Relaxed structures from a DFT study of interstitial H at the I2 stacking fault on (0001) in ZnO (P63mc)

They can include metastable forms and reference structures, such as a clean host or a free molecule. Learned potentials proposed many of the starting structures, and made any amorphous part.

A guest at one site (HO120Zn120, charge +1), relaxed in r2SCAN:
241
Lattice="9.7068 -5.6042 0 0 11.2085 0 -1.6178 -0.934 26.0828" pbc="T T T"
Zn 0.001 -0.001 0
O 4.855 -2.809 1.97
O 8.092 -2.809 1.975
O 0.001 -0.005 1.979
O 3.234 -0.006 1.976
O 6.473 -0.006 1.97
O 1.616 2.796 1.975
O 4.853 2.796 1.97
O 8.089 2.799 1.976
O 0.001 5.598 1.972
O 3.235 5.598 1.971
O 6.474 5.598 1.976
O 1.619 8.403 1.976
Zn 6.473 -3.74 2.591
Zn 1.617 -0.939 2.601
Zn 4.855 -0.94 2.588
Zn 8.09 -0.94 2.593
Zn 0.001 1.862 2.602
Zn 3.235 1.864 2.591
Zn 6.47 1.862 2.589
Zn 1.618 4.664 2.593
Zn 4.853 4.664 2.588
Zn 8.091 4.666 2.601
Zn 0.001 7.465 2.588
Zn 3.238 7.466 2.589
O 6.473 -3.742 4.573
O 1.616 -0.942 4.587
O 4.856 -0.944 4.569
O 8.09 -0.945 4.575
O 0.001 1.856 4.588
O 3.235 1.862 4.573
O 6.469 1.857 4.571
O 1.618 4.66 4.575
O 4.852 4.66 4.569
O 8.092 4.662 4.587
O 0.001 7.46 4.57
O 3.239 7.461 4.571
Zn 4.854 -2.81 5.187
Zn 8.088 -2.81 5.194
Zn 0.001 -0.008 5.208
Zn 3.244 -0.006 5.179
Zn 6.472 -0.01 5.187
Zn 1.62 2.794 5.194
Zn 4.855 2.794 5.188
Zn 8.089 2.785 5.18
Zn 0.001 5.594 5.189
Zn 3.236 5.594 5.187
Zn 6.465 5.599 5.179
Zn 1.62 8.389 5.18
O 4.854 -2.813 7.172
O 8.089 -2.814 7.182
O 0.001 -0.014 7.212
O 3.25 -0.006 7.165
O 6.473 -0.015 7.172
O 1.619 2.79 7.182
O 4.855 2.791 7.172
O 8.087 2.776 7.167
O 0.001 5.591 7.174
O 3.235 5.59 7.172
O 6.458 5.598 7.166
O 1.621 8.38 7.167
Zn 1.649 -0.962 7.744
Zn 8.059 4.643 7.744
Zn 6.467 -3.747 7.788
Zn 4.86 -0.948 7.789
Zn 8.09 -0.941 7.788
Zn 6.465 1.85 7.786
Zn 0.001 1.874 7.789
Zn 3.241 1.857 7.788
Zn 1.618 4.663 7.788
Zn 4.848 4.656 7.79
Zn 0.001 7.457 7.785
Zn 3.243 7.454 7.786
O 1.657 -0.97 9.749
O 8.051 4.634 9.749
O 6.473 -3.752 9.775
O 4.858 -0.951 9.774
O 8.094 -0.942 9.775
O 0.001 1.844 9.804
O 6.461 1.849 9.773
O 3.235 1.853 9.775
O 1.615 4.662 9.775
O 4.85 4.653 9.774
O 0.001 7.467 9.776
O 3.247 7.453 9.773
Zn 0.001 -0.094 10.139
Zn 4.857 -2.815 10.399
Zn 8.071 -2.8 10.39
Zn 3.252 -0.009 10.396
Zn 6.471 -0.016 10.393
Zn 1.637 2.805 10.39
Zn 4.851 2.789 10.399
Zn 8.076 2.77 10.379
Zn 0.001 5.596 10.397
Zn 3.238 5.588 10.393
Zn 6.456 5.595 10.396
Zn 1.633 8.374 10.379
H 0.001 1.203 11.85
O 0.001 0.322 12.276
O 4.864 -2.806 12.386
O 8.095 -2.801 12.388
O 3.266 -0.012 12.385
O 6.48 0.002 12.38
O 1.613 2.803 12.388
O 4.844 2.798 12.386
O 8.081 2.823 12.375
O 0.001 5.621 12.385
O 3.228 5.606 12.38
O 6.442 5.592 12.385
O 1.627 8.427 12.375
Zn 3.262 -1.873 13.035
Zn 6.47 -1.856 13.026
Zn 4.883 0.939 13.032
Zn 8.082 0.925 13.025
Zn 3.238 3.748 13.026
Zn 6.446 3.731 13.035
Zn 0.001 3.761 13.036
Zn 1.626 6.53 13.025
Zn 4.825 6.543 13.032
Zn 7.915 -4.618 13.126
Zn 1.793 0.987 13.126
Zn 0.001 9.135 13.087
O 8.081 -4.657 15.048
O 3.236 -1.859 15.006
O 6.474 -1.855 15.003
O 1.627 0.948 15.048
O 4.853 0.945 15.007
O 8.094 0.957 14.999
O 3.234 3.749 15.003
O 6.472 3.745 15.006
O 0.001 3.752 15.007
O 4.855 6.549 15.007
O 1.614 6.561 14.999
O 0.001 9.377 14.99
Zn 6.449 -3.708 15.682
Zn 1.634 -0.927 15.673
Zn 4.856 -0.922 15.655
Zn 8.089 -0.916 15.651
Zn 0.001 1.893 15.666
Zn 3.259 1.896 15.682
Zn 6.471 1.877 15.657
Zn 1.619 4.688 15.651
Zn 4.852 4.682 15.655
Zn 8.074 4.677 15.673
Zn 0.001 7.479 15.669
Zn 3.237 7.481 15.657
O 6.468 -3.724 17.638
O 1.617 -0.927 17.63
O 4.854 -0.924 17.621
O 8.09 -0.92 17.617
O 0.001 1.879 17.628
O 3.239 1.881 17.638
O 6.472 1.878 17.621
O 1.618 4.684 17.617
O 4.854 4.68 17.62
O 8.09 4.677 17.629
O 0 7.488 17.622
O 3.235 7.482 17.621
Zn 8.09 -4.66 18.271
Zn 3.24 -1.86 18.271
Zn 6.473 -1.851 18.272
Zn 1.618 0.945 18.271
Zn 4.858 0.941 18.273
Zn 8.089 0.945 18.269
Zn 6.468 3.744 18.271
Zn 0 3.75 18.266
Zn 3.234 3.753 18.272
Zn 1.619 6.549 18.269
Zn 4.85 6.545 18.273
Zn 0 9.352 18.281
O 8.09 -4.664 20.237
O 3.237 -1.862 20.237
O 6.473 -1.86 20.237
O 1.619 0.94 20.237
O 4.856 0.94 20.239
O 8.091 0.941 20.234
O 0.001 3.744 20.233
O 3.236 3.745 20.237
O 6.471 3.742 20.236
O 1.617 6.546 20.234
O 4.853 6.544 20.238
O 0.001 9.347 20.242
Zn 6.472 -3.729 20.873
Zn 1.62 -0.927 20.878
Zn 4.854 -0.928 20.877
Zn 8.091 -0.926 20.876
Zn 0.001 1.876 20.874
Zn 3.237 1.875 20.874
Zn 6.473 1.875 20.877
Zn 1.617 4.678 20.876
Zn 4.854 4.676 20.878
Zn 8.088 4.677 20.878
Zn 0.001 7.478 20.878
Zn 3.235 7.479 20.877
O 6.472 -3.734 22.844
O 1.618 -0.932 22.847
O 4.854 -0.932 22.847
O 8.09 -0.931 22.845
O 0 1.871 22.844
O 3.236 1.871 22.845
O 6.473 1.871 22.846
O 1.618 4.673 22.845
O 4.855 4.672 22.847
O 8.089 4.673 22.847
O 0 7.475 22.847
O 3.236 7.475 22.847
Zn 8.089 -4.668 23.478
Zn 3.236 -1.866 23.479
Zn 6.472 -1.866 23.477
Zn 1.618 0.937 23.478
Zn 4.854 0.937 23.477
Zn 8.089 0.937 23.481
Zn 0 3.738 23.477
Zn 3.236 3.739 23.478
Zn 6.472 3.739 23.481
Zn 1.618 6.541 23.479
Zn 4.855 6.541 23.478
Zn 0 9.343 23.48
O 8.09 -4.673 25.452
O 3.235 -1.869 25.453
O 6.472 -1.871 25.451
O 1.617 0.932 25.452
O 4.855 0.933 25.452
O 8.09 0.933 25.455
O 0 3.733 25.451
O 3.237 3.735 25.452
O 6.473 3.735 25.454
O 1.617 6.537 25.453
O 4.855 6.536 25.452
O 0 9.34 25.454
Zn 6.473 -3.738 26.079
Zn 1.617 -0.935 26.08
Zn 4.855 -0.936 26.075
Zn -0.001 1.866 26.079
Zn 3.236 1.866 26.075
Zn 6.471 1.868 26.08
Zn -1.617 4.668 26.077
Zn 1.618 4.668 26.076
Zn 4.855 4.669 26.08
Zn 0.001 7.472 26.08
Zn 3.237 7.47 26.075

A guest at one site (HO120Zn120, charge +1), relaxed in r2SCAN:
241
Lattice="9.7068 -5.6042 0 0 11.2085 0 -1.6178 -0.934 26.0828" pbc="T T T"
H 1.079 0.624 1.588
O 8.047 -2.775 1.942
O 6.458 0.012 1.941
O 0.267 0.155 1.861
O 8.112 2.808 1.942
O 3.239 5.588 1.941
O 6.487 5.623 1.942
O 1.62 8.358 1.942
O 4.837 -2.795 1.951
O 3.208 0.003 1.954
O 1.606 2.778 1.954
O 4.861 2.807 1.952
O -0.003 5.587 1.951
Zn 6.445 -3.716 2.598
Zn 4.854 -0.926 2.582
Zn 8.066 -0.902 2.59
Zn 3.254 1.879 2.604
Zn 6.467 1.861 2.583
Zn 1.624 4.668 2.582
Zn 4.844 4.671 2.583
Zn 0.004 7.441 2.597
Zn 3.251 7.438 2.59
Zn 1.754 -1.095 2.701
Zn -0.072 2.067 2.701
Zn 7.919 4.573 2.65
O 6.476 -3.729 4.565
O 1.632 -0.946 4.613
O 4.857 -0.924 4.555
O 8.091 -0.928 4.561
O -0.004 1.887 4.613
O 3.245 1.874 4.57
O 6.489 1.884 4.553
O 1.628 4.67 4.555
O 4.876 4.678 4.553
O 8.117 4.687 4.552
O 0.008 7.474 4.565
O 3.241 7.472 4.561
Zn 4.853 -2.792 5.208
Zn 8.066 -2.779 5.246
Zn 0.021 0.013 5.229
Zn 3.26 0.014 5.233
Zn 6.475 0.013 5.206
Zn 1.642 2.817 5.233
Zn 4.868 2.811 5.208
Zn 8.106 2.798 5.223
Zn 0.008 5.599 5.208
Zn 3.248 5.602 5.206
Zn 6.476 5.622 5.223
Zn 1.626 8.376 5.246
O 4.859 -2.798 7.174
O 8.09 -2.795 7.2
O 0.007 0.005 7.186
O 3.244 0.006 7.191
O 6.477 0.008 7.172
O 1.626 2.808 7.191
O 4.862 2.807 7.173
O 8.097 2.81 7.18
O 0.006 5.608 7.174
O 3.244 5.606 7.172
O 6.482 5.608 7.18
O 1.624 8.405 7.2
Zn 6.47 -3.733 7.833
Zn 1.626 -0.931 7.832
Zn 4.865 -0.931 7.827
Zn 8.094 -0.921 7.83
Zn 0.006 1.875 7.832
Zn 3.247 1.875 7.832
Zn 6.476 1.873 7.824
Zn 1.625 4.68 7.827
Zn 4.86 4.673 7.824
Zn 8.097 4.676 7.835
Zn 0.002 7.471 7.833
Zn 3.248 7.471 7.83
O 6.474 -3.734 9.796
O 1.623 -0.931 9.797
O 4.86 -0.931 9.793
O 8.093 -0.929 9.794
O 0.005 1.871 9.797
O 3.242 1.873 9.796
O 6.476 1.872 9.789
O 1.623 4.675 9.792
O 4.859 4.673 9.789
O 8.094 4.673 9.797
O 0.003 7.474 9.796
O 3.242 7.474 9.794
Zn 4.857 -2.798 10.438
Zn 8.092 -2.798 10.434
Zn 0.005 0.004 10.438
Zn 3.242 0.003 10.434
Zn 6.475 0.005 10.436
Zn 1.623 2.806 10.434
Zn 4.86 2.807 10.435
Zn 8.092 2.805 10.437
Zn 0.005 5.606 10.438
Zn 3.242 5.606 10.436
Zn 6.475 5.607 10.437
Zn 1.623 8.408 10.434
O 4.854 -2.8 12.411
O 8.09 -2.801 12.408
O 0.002 0.002 12.411
O 3.238 0.002 12.408
O 6.473 0.002 12.409
O 1.62 2.804 12.408
O 4.857 2.805 12.408
O 8.09 2.803 12.41
O 0.002 5.605 12.411
O 3.238 5.606 12.409
O 6.472 5.606 12.41
O 1.619 8.408 12.408
Zn 8.09 -4.668 13.045
Zn 3.236 -1.866 13.044
Zn 6.473 -1.866 13.044
Zn 1.62 0.936 13.044
Zn 4.855 0.936 13.044
Zn 8.091 0.935 13.046
Zn 0.002 3.736 13.044
Zn 3.238 3.738 13.044
Zn 6.474 3.738 13.047
Zn 1.62 6.54 13.044
Zn 4.855 6.54 13.046
Zn 0.002 9.342 13.045
O 8.088 -4.671 15.024
O 3.233 -1.867 15.022
O 6.47 -1.869 15.022
O 1.616 0.934 15.023
O 4.853 0.935 15.022
O 8.088 0.934 15.024
O -0.001 3.735 15.022
O 3.235 3.736 15.022
O 6.471 3.736 15.025
O 1.616 6.538 15.022
O 4.853 6.538 15.024
O -0.002 9.341 15.024
Zn 4.852 -0.934 15.648
Zn 8.088 -0.935 15.648
Zn 3.234 1.868 15.649
Zn 1.617 4.67 15.648
Zn 3.234 7.473 15.648
Zn 6.471 -3.737 15.651
Zn 1.616 -0.934 15.651
Zn -0.002 1.867 15.651
Zn 6.47 1.869 15.652
Zn 4.853 4.67 15.652
Zn 8.088 4.67 15.654
Zn -0.001 7.473 15.651
O 6.469 -3.738 17.629
O 1.612 -0.936 17.629
O 4.849 -0.935 17.626
O 8.085 -0.936 17.626
O -0.005 1.866 17.629
O 3.231 1.866 17.626
O 6.467 1.868 17.63
O 1.614 4.668 17.626
O 4.85 4.667 17.63
O 8.085 4.668 17.632
O -0.004 7.472 17.629
O 3.232 7.471 17.626
Zn 3.232 -1.87 18.246
Zn 6.467 -1.869 18.245
Zn 1.614 0.933 18.246
Zn 4.848 0.932 18.247
Zn 8.085 0.932 18.245
Zn -0.004 3.735 18.246
Zn 3.231 3.734 18.247
Zn 1.614 6.536 18.245
Zn 4.849 6.537 18.245
Zn 8.085 -4.673 18.254
Zn 6.467 3.735 18.254
Zn -0.005 9.339 18.254
O 8.083 -4.675 20.238
O 3.23 -1.871 20.227
O 6.464 -1.87 20.227
O 1.613 0.932 20.228
O 4.845 0.931 20.228
O 8.083 0.93 20.227
O -0.006 3.734 20.227
O 3.228 3.732 20.228
O 6.465 3.734 20.239
O 1.612 6.534 20.227
O 4.846 6.536 20.227
O -0.008 9.339 20.238
Zn 6.462 -3.736 20.839
Zn 1.615 -0.935 20.842
Zn 4.847 -0.937 20.843
Zn 8.083 -0.938 20.842
Zn -0.002 1.867 20.842
Zn 3.229 1.865 20.846
Zn 6.464 1.86 20.84
Zn 1.611 4.667 20.843
Zn 4.842 4.67 20.84
Zn -0.006 7.465 20.839
Zn 3.228 7.47 20.842
Zn 8.082 4.667 20.855
O 6.457 -3.736 22.825
O 1.616 -0.934 22.828
O 4.845 -0.939 22.828
O 8.081 -0.94 22.827
O -0.002 1.867 22.828
O 3.226 1.864 22.832
O 6.462 1.854 22.827
O 1.609 4.667 22.828
O 4.836 4.67 22.827
O -0.007 7.462 22.825
O 3.226 7.47 22.827
O 8.077 4.664 22.853
Zn 8.081 -4.655 23.419
Zn 3.231 -1.874 23.441
Zn 6.463 -1.868 23.441
Zn 1.611 0.931 23.449
Zn 4.84 0.926 23.442
Zn 8.083 0.925 23.44
Zn -0.008 3.736 23.44
Zn 3.221 3.73 23.442
Zn 6.441 3.72 23.412
Zn 1.613 6.533 23.441
Zn 4.842 6.539 23.44
Zn 0.008 9.327 23.419
O 8.079 -4.666 25.418
O 3.229 -1.876 25.429
O 6.465 -1.869 25.427
O 1.603 0.926 25.44
O 4.839 0.927 25.43
O 8.084 0.929 25.428
O -0.011 3.736 25.429
O 3.222 3.728 25.43
O 6.429 3.712 25.421
O 1.613 6.534 25.427
O 4.846 6.537 25.428
O -0.002 9.331 25.418
Zn 8.045 4.645 25.847
Zn 6.46 -3.733 26.038
Zn 1.622 -0.945 26.04
Zn 4.846 -0.941 26.04
Zn 8.08 -0.938 26.049
Zn 6.461 1.842 26.032
Zn -0.009 1.878 26.04
Zn 3.224 1.862 26.048
Zn 1.607 4.668 26.039
Zn 4.824 4.676 26.032
Zn -0.004 7.462 26.038
Zn 3.227 7.468 26.049

A guest at one site (HO120Zn120, charge +1), relaxed in r2SCAN:
241
Lattice="9.7068 -5.6042 0 0 11.2085 0 -1.6178 -0.934 26.0828" pbc="T T T"
Zn 4.853 2.802 0.084
O 4.853 -2.801 1.962
O 8.089 -2.802 1.961
O -0.001 0 1.962
O 3.236 0.005 1.96
O 6.47 0.005 1.96
O 1.622 2.801 1.96
O 4.853 2.802 2.007
O 8.084 2.801 1.96
O 0 5.604 1.962
O 3.239 5.602 1.96
O 6.467 5.602 1.961
O 1.617 8.407 1.961
Zn 6.471 -3.735 2.605
Zn 1.617 -0.934 2.605
Zn 4.853 -0.934 2.607
Zn 8.089 -0.934 2.605
Zn -0.001 1.869 2.605
Zn 3.222 1.861 2.63
Zn 6.483 1.861 2.63
Zn 1.617 4.671 2.607
Zn 4.853 4.685 2.63
Zn 8.089 4.671 2.607
Zn 0 7.473 2.605
Zn 3.235 7.473 2.605
O 6.471 -3.736 4.573
O 1.619 -0.933 4.573
O 4.853 -0.933 4.574
O 8.088 -0.933 4.573
O 0.001 1.869 4.573
O 3.234 1.868 4.59
O 6.473 1.868 4.59
O 1.618 4.671 4.574
O 4.853 4.673 4.59
O 8.089 4.671 4.574
O -0.001 7.474 4.573
O 3.235 7.472 4.573
Zn 4.853 -2.803 5.213
Zn 8.089 -2.801 5.213
Zn 0.001 0.001 5.213
Zn 3.236 -0.004 5.221
Zn 6.471 -0.004 5.221
Zn 1.614 2.805 5.221
Zn 4.853 2.803 5.224
Zn 8.093 2.805 5.22
Zn -0.001 5.605 5.213
Zn 3.232 5.607 5.221
Zn 6.475 5.607 5.22
Zn 1.618 8.407 5.213
O 4.853 -2.801 7.184
O 8.089 -2.801 7.184
O 0.001 0.001 7.184
O 3.235 0 7.19
O 6.471 0 7.19
O 1.617 2.803 7.19
O 4.853 2.802 7.193
O 8.09 2.803 7.19
O 0 5.604 7.184
O 3.234 5.605 7.19
O 6.472 5.605 7.19
O 1.618 8.407 7.184
Zn 6.471 -3.734 7.819
Zn 1.617 -0.934 7.821
Zn 4.853 -0.935 7.823
Zn 8.09 -0.934 7.82
Zn -0.001 1.868 7.821
Zn 3.234 1.868 7.824
Zn 6.472 1.868 7.822
Zn 1.616 4.671 7.823
Zn 4.853 4.671 7.822
Zn 8.091 4.672 7.821
Zn 0.001 7.472 7.819
Zn 3.236 7.474 7.82
O 6.471 -3.735 9.793
O 1.619 -0.933 9.795
O 4.852 -0.934 9.796
O 8.087 -0.932 9.794
O 0 1.87 9.795
O 3.235 1.869 9.798
O 6.471 1.87 9.796
O 1.617 4.67 9.796
O 4.854 4.67 9.796
O 8.092 4.673 9.795
O 0.001 7.473 9.793
O 3.236 7.471 9.794
Zn 4.853 -2.803 10.422
Zn 8.089 -2.8 10.421
Zn 0.003 0.002 10.425
Zn 3.235 0.001 10.427
Zn 6.469 0.002 10.424
Zn 1.618 2.803 10.427
Zn 4.853 2.803 10.427
Zn 8.09 2.804 10.421
Zn -0.001 5.605 10.422
Zn 3.236 5.603 10.424
Zn 6.473 5.605 10.421
Zn 1.619 8.406 10.421
O 4.852 -2.803 12.405
O 8.088 -2.8 12.404
O 0.005 0.004 12.409
O 3.236 0.001 12.411
O 6.467 0.003 12.408
O 1.618 2.802 12.411
O 4.853 2.802 12.411
O 8.09 2.805 12.404
O -0.002 5.605 12.405
O 3.235 5.6 12.408
O 6.473 5.605 12.404
O 1.619 8.405 12.404
Zn 8.091 -4.668 13.025
Zn 3.236 -1.868 13.029
Zn 6.469 -1.867 13.025
Zn 1.621 0.936 13.04
Zn 4.851 0.936 13.04
Zn 8.087 0.936 13.025
Zn -0.001 3.737 13.029
Zn 3.236 3.734 13.04
Zn 6.472 3.737 13.028
Zn 1.617 6.537 13.025
Zn 4.854 6.536 13.025
Zn 0.002 9.342 13.025
O 8.091 -4.667 15.013
O 3.236 -1.867 15.017
O 6.469 -1.866 15.013
O 1.623 0.938 15.032
O 4.848 0.938 15.031
O 8.087 0.937 15.013
O 0.001 3.737 15.017
O 3.236 3.731 15.031
O 6.471 3.737 15.017
O 1.617 6.536 15.013
O 4.854 6.536 15.013
O 0.003 9.342 15.013
Zn 6.471 -3.735 15.624
Zn 1.618 -0.935 15.634
Zn 4.853 -0.935 15.634
Zn 8.087 -0.932 15.624
Zn -0.001 1.87 15.634
Zn 6.472 1.87 15.634
Zn 1.616 4.672 15.634
Zn 4.855 4.671 15.634
Zn 8.091 4.672 15.624
Zn 0 7.473 15.624
Zn 3.236 7.471 15.624
Zn 3.236 1.869 15.664
O 6.471 -3.735 17.608
O 1.617 -0.934 17.623
O 4.854 -0.934 17.623
O 8.089 -0.933 17.608
O -0.001 1.868 17.623
O 6.472 1.868 17.623
O 1.618 4.672 17.623
O 4.853 4.672 17.623
O 8.089 4.671 17.608
O 0 7.473 17.608
O 3.236 7.473 17.608
O 3.236 1.869 17.669
Zn 8.082 -4.673 18.224
Zn 3.236 -1.873 18.225
Zn 6.478 -1.871 18.224
Zn 1.599 0.924 18.233
Zn 4.872 0.924 18.233
Zn 8.096 0.931 18.224
Zn -0.005 3.74 18.225
Zn 6.476 3.74 18.225
Zn 3.236 3.759 18.233
Zn 1.618 6.547 18.224
Zn 4.854 6.547 18.224
Zn -0.006 9.337 18.224
O 8.084 -4.675 20.208
O 3.236 -1.87 20.211
O 6.478 -1.869 20.208
O 8.094 0.93 20.208
O -0.003 3.739 20.211
O 6.474 3.739 20.21
O 1.62 6.546 20.208
O 4.851 6.546 20.208
O -0.007 9.34 20.208
O 1.612 0.932 20.254
O 4.86 0.931 20.254
O 3.236 3.744 20.254
Zn 3.236 1.869 20.65
Zn 6.471 -3.735 20.826
Zn 1.614 -0.962 20.826
Zn 4.858 -0.963 20.826
Zn 8.087 -0.932 20.839
Zn -0.027 1.88 20.826
Zn 6.499 1.88 20.826
Zn 1.594 4.689 20.826
Zn 4.877 4.689 20.826
Zn 8.091 4.672 20.839
Zn 0 7.473 20.826
Zn 3.236 7.471 20.839
O 6.472 -3.736 22.806
O 1.612 -0.974 22.809
O 4.859 -0.975 22.808
O 8.083 -0.93 22.819
O -0.038 1.884 22.809
O 6.51 1.884 22.808
O 1.585 4.697 22.808
O 4.886 4.697 22.808
O 8.094 4.674 22.819
O 0 7.474 22.806
O 3.236 7.467 22.819
O 3.236 1.869 23.027
Zn 8.058 -4.676 23.463
Zn 3.235 -1.882 23.467
Zn 6.493 -1.892 23.463
Zn 1.427 0.825 23.453
Zn 5.046 0.823 23.452
Zn 8.121 0.928 23.463
Zn -0.013 3.744 23.467
Zn 6.484 3.744 23.467
Zn 3.235 3.96 23.452
Zn 1.608 6.57 23.463
Zn 4.864 6.57 23.463
Zn -0.022 9.318 23.463
H 3.24 1.871 24.003
O 8.093 -4.668 25.432
O 3.235 -1.866 25.433
O 6.468 -1.864 25.432
O 1.636 0.945 25.411
O 4.834 0.946 25.41
O 8.084 0.936 25.431
O 0.001 3.736 25.433
O 3.235 3.715 25.41
O 6.47 3.736 25.433
O 1.618 6.534 25.432
O 4.852 6.534 25.431
O 0.003 9.344 25.432
Zn 3.235 -3.736 26.079
Zn 6.471 -3.736 26.079
Zn -1.618 -0.933 26.079
Zn 1.62 -0.934 26.08
Zn 4.85 -0.933 26.08
Zn 8.088 -0.933 26.079
Zn 0.001 1.871 26.08
Zn 6.469 1.871 26.08
Zn 1.616 4.668 26.08
Zn 4.854 4.668 26.08
Zn 0 7.473 26.079
